Relaxed structures: R3m BaTiO3(11-20) on P42/mnm SnO2(100)

2 cells of BaTiO3(11-20) on 3 of SnO2(100), with [1-102] along [01-1]; the film is strained by +2.9% and −2.1% in the plane and +0.4% along its normal. The learned potential PET-MAD placed the film on the substrate, for up to three pairs of terminations. DFT then relaxed up to 6 Å on each side of the interface, with the rest of the substrate held and the rest of the film rigid, and the same atoms of each slab alone.

The interface (14 Ba, 90 O, 24 Sn and 14 Ti atoms), relaxed in r2SCAN+rVV10:
142
Lattice="3.2048 4.7519 0 -6.4097 4.7519 0 0 0 53.76" pbc="T T F"
O -0.001 1.725 7.458
O -3.206 6.477 7.458
O -0.001 6.477 7.458
Sn -1.603 2.321 8.493
Sn -4.808 7.073 8.493
Sn -1.603 7.073 8.493
O -3.205 3.425 9.352
O 0 3.425 9.352
O -3.205 8.177 9.352
O -4.809 5.725 10.01
O -1.604 5.725 10.01
O 1.601 5.725 10.01
Sn -0.001 0.005 10.894
Sn -3.206 4.757 10.894
Sn -0.001 4.757 10.894
O -4.809 3.822 11.802
O -1.604 3.822 11.802
O 1.601 3.822 11.802
O 0 1.451 12.354
O -3.205 6.203 12.354
O 0 6.203 12.354
Sn -1.602 2.376 13.266
Sn 1.602 2.376 13.266
Sn -1.602 7.128 13.266
O -3.205 3.299 14.19
O 0 3.3 14.19
O -3.205 8.052 14.19
O -4.807 5.676 14.719
O -1.602 5.676 14.719
O 1.602 5.676 14.719
Sn 0 0 15.642
Sn -3.205 4.752 15.642
Sn 0 4.752 15.642
O -4.807 3.828 16.566
O -1.602 3.828 16.566
O 1.602 3.828 16.566
O 0 1.452 17.095
O -3.205 6.204 17.095
O 0 6.204 17.095
Sn -1.602 2.376 18.018
Sn 1.602 2.376 18.018
Sn -1.602 7.128 18.018
O -3.205 3.299 18.942
O 0 3.3 18.942
O -3.205 8.052 18.942
O -4.807 5.676 19.471
O -1.602 5.676 19.471
O 1.602 5.676 19.471
Sn 0 0 20.394
Sn -3.205 4.752 20.394
Sn 0 4.752 20.394
O -4.808 3.841 21.323
O -1.607 3.812 21.288
O 1.607 3.821 21.308
O 0.027 1.437 21.835
O -3.187 6.205 21.867
O -0.045 6.19 21.862
Sn -1.61 2.347 22.702
Sn -4.774 7.102 22.776
Sn -1.638 7.198 22.818
O -3.188 3.33 23.638
O 0.021 3.268 23.587
O -3.264 8.132 23.756
O 1.607 5.698 24.165
O -4.77 5.715 24.346
O -1.63 5.815 24.295
Sn -0.005 4.724 24.928
Sn -3.21 4.626 25.195
Sn -0.013 0.131 25.307
O -1.48 3.849 25.89
O -1.756 8.388 26.136
O 1.398 4.437 26.392
O -0.091 1.67 26.662
O -3.357 5.269 27.095
O -2.723 2.36 28.018
Ti -1.133 1.385 28.145
Ti -4.319 3.906 28.113
Ba -4.367 7.307 28.085
Ba -1.083 4.87 28.222
O -5.907 4.67 28.399
O -0.332 2.462 29.408
O -1.904 7.099 29.512
O -3.494 4.764 29.605
O 1.278 4.824 29.552
Ti -2.703 6.188 30.914
O -4.305 7.195 30.933
Ba -2.701 2.534 30.953
Ti 0.532 3.819 30.983
O -1.07 4.78 30.993
Ba -5.876 4.901 30.99
O -1.923 7.192 32.323
O -0.315 2.429 32.384
O -3.526 4.814 32.424
O 1.293 4.809 32.35
Ti -0.98 1.363 33.792
O -2.74 2.504 33.79
Ti -4.184 3.739 33.792
O -5.945 4.88 33.79
Ba -1.049 4.893 33.791
Ba -4.254 7.269 33.791
O -0.333 2.456 35.184
O -3.538 4.832 35.184
O 1.272 4.831 35.236
O -1.933 7.207 35.236
Ba -2.652 2.517 36.63
Ti 0.623 3.739 36.631
Ba -5.857 4.893 36.63
O -1.138 4.88 36.63
Ti -2.582 6.115 36.631
O -4.342 7.256 36.63
O 1.269 4.832 38.023
O -1.936 7.208 38.023
O -0.33 2.455 38.076
O -3.535 4.831 38.076
Ti -0.98 1.363 39.47
O -2.74 2.504 39.469
Ti -4.184 3.739 39.47
O -5.945 4.88 39.469
Ba -1.049 4.893 39.469
Ba -4.254 7.269 39.469
O -0.333 2.456 40.862
O -3.538 4.832 40.862
O 1.272 4.831 40.915
O -1.933 7.207 40.915
Ba -2.674 2.525 42.271
Ti 0.62 3.763 42.328
Ba -5.879 4.901 42.271
O -1.129 4.876 42.324
Ti -2.585 6.139 42.328
O -4.334 7.252 42.324
O -0.329 2.455 43.643
O -3.534 4.831 43.643
O 1.245 4.75 43.775
O -1.96 7.126 43.775
Ti -0.994 1.549 45.061
O -2.768 2.374 45.143
Ti -4.199 3.925 45.061
O -5.973 4.75 45.143
Ba -1.062 4.872 45.238
Ba -4.267 7.248 45.238
O -0.25 2.514 46.297
O -3.455 4.89 46.297

The strained slab of R3m BaTiO3(11-20) alone (14 Ba, 42 O and 14 Ti atoms), relaxed in r2SCAN+rVV10:
70
Lattice="3.2048 4.7519 0 -6.4097 4.7519 0 0 0 33.6" pbc="T T F"
O -0.25 2.474 7.143
O -3.455 4.849 7.143
Ba -1.081 4.836 8.196
Ba -4.286 7.212 8.196
O -2.763 2.333 8.303
O -5.968 4.709 8.303
Ti -1.001 1.509 8.374
Ti -4.206 3.885 8.374
O 1.246 4.697 9.648
O -1.959 7.073 9.648
O -0.324 2.397 9.8
O -3.529 4.773 9.799
Ti 0.508 3.798 11.104
O -1.092 4.78 11.104
Ti -2.696 6.174 11.104
O -4.297 7.156 11.104
Ba -2.706 2.492 11.157
Ba -5.911 4.868 11.157
O 1.282 4.803 12.491
O -1.922 7.178 12.491
O -0.326 2.414 12.59
O -3.531 4.79 12.59
Ti -0.99 1.339 13.963
O -2.75 2.48 13.962
Ti -4.195 3.715 13.963
O -5.955 4.856 13.962
Ba -1.06 4.869 13.963
Ba -4.265 7.245 13.963
O -0.344 2.432 15.356
O -3.549 4.808 15.356
O 1.262 4.807 15.409
O -1.943 7.183 15.409
Ba -2.662 2.493 16.802
Ti 0.612 3.715 16.803
Ba -5.867 4.869 16.802
O -1.148 4.856 16.802
Ti -2.593 6.091 16.803
O -4.353 7.232 16.802
O -0.341 2.431 18.248
O -3.546 4.807 18.248
O 1.259 4.808 18.195
O -1.946 7.184 18.195
Ti -0.99 1.339 19.642
O -2.75 2.48 19.641
Ti -4.195 3.715 19.642
O -5.955 4.856 19.641
Ba -1.06 4.869 19.641
Ba -4.265 7.245 19.641
O -0.344 2.432 21.034
O -3.549 4.808 21.034
O 1.262 4.807 21.087
O -1.943 7.183 21.087
Ba -2.685 2.501 22.443
Ba -5.889 4.877 22.443
Ti 0.61 3.739 22.5
O -1.14 4.852 22.496
Ti -2.595 6.115 22.5
O -4.345 7.228 22.496
O -0.34 2.431 23.815
O -3.545 4.807 23.815
O 1.234 4.726 23.947
O -1.971 7.102 23.947
Ti -1.004 1.525 25.233
Ti -4.209 3.901 25.233
O -2.779 2.35 25.315
O -5.984 4.726 25.315
Ba -1.073 4.848 25.41
Ba -4.278 7.224 25.41
O -0.261 2.49 26.468
O -3.466 4.866 26.468
